Relaxed structures: Nb(110) on LaScO3(001) (orthorhombic perovskite structure)

The metal film is strained to fit the substrate, and the learned potential PET-MAD placed it. DFT then relaxed the substrate's upper half and the film's two nearest planes, with the rest of the film rigid.

The substrate's slab alone (8 La, 24 O and 8 Sc atoms), relaxed in r2SCAN+rVV10:
40
Lattice="5.7757 0 0 0 8.0714 0 0 0 30.4253" pbc="T T F"
O 3.713 4.114 5.5
O 3.713 8.003 5.502
O 0.271 2.022 5.806
La 2.684 2.023 6.149
La 2.697 6.058 6.321
Sc 5.529 0.083 6.372
Sc 5.529 3.96 6.371
O 0.149 6.058 6.53
O 1.63 0.295 7.516
O 1.631 3.757 7.514
O 4.667 0.357 8.128
O 4.666 3.684 8.126
O 3.124 6.056 8.607
La 0.253 2.021 9.157
Sc 2.877 4.042 9.165
La 5.584 6.056 9.18
Sc 2.877 8.07 9.166
O 2.703 2.02 9.693
O 1.18 4.453 10.339
O 1.18 7.654 10.339
O 4.077 4.5 10.844
O 4.076 7.611 10.845
O 5.571 2.019 11.5
Sc 5.756 4.046 12.024
La 2.694 6.055 12.012
Sc 5.756 8.064 12.024
La 3.129 2.02 12.051
O 0.239 6.055 12.599
O 1.762 0.365 13.073
O 1.761 3.674 13.074
O 4.498 0.292 13.664
O 4.497 3.746 13.662
O 3.03 6.055 14.688
Sc 2.63 0.08 14.827
Sc 2.63 3.959 14.827
La 5.578 6.056 14.879
La 5.567 2.02 15.023
O 3.154 2.02 15.383
O 0.811 4.107 15.689
O 0.812 8.003 15.69

The strained film alone (24 Nb atoms), relaxed in r2SCAN+rVV10:
24
Lattice="5.7757 0 0 0 8.0714 0 0 0 30.4253" pbc="T T F"
Nb 0.611 1.851 17.878
Nb 3.499 1.851 17.878
Nb 2.537 4.542 17.878
Nb 5.424 4.542 17.878
Nb 1.574 7.232 17.878
Nb 4.462 7.232 17.878
Nb 2.538 0.506 20.077
Nb 5.426 0.506 20.077
Nb 1.575 3.197 20.077
Nb 4.463 3.197 20.077
Nb 0.613 5.887 20.077
Nb 3.501 5.887 20.077
Nb 0.616 1.852 22.386
Nb 3.504 1.852 22.386
Nb 2.541 4.543 22.386
Nb 5.429 4.543 22.386
Nb 1.578 7.233 22.386
Nb 4.466 7.233 22.386
Nb 2.541 0.507 24.716
Nb 5.429 0.507 24.716
Nb 1.579 3.198 24.716
Nb 4.466 3.198 24.716
Nb 0.616 5.888 24.716
Nb 3.504 5.888 24.716
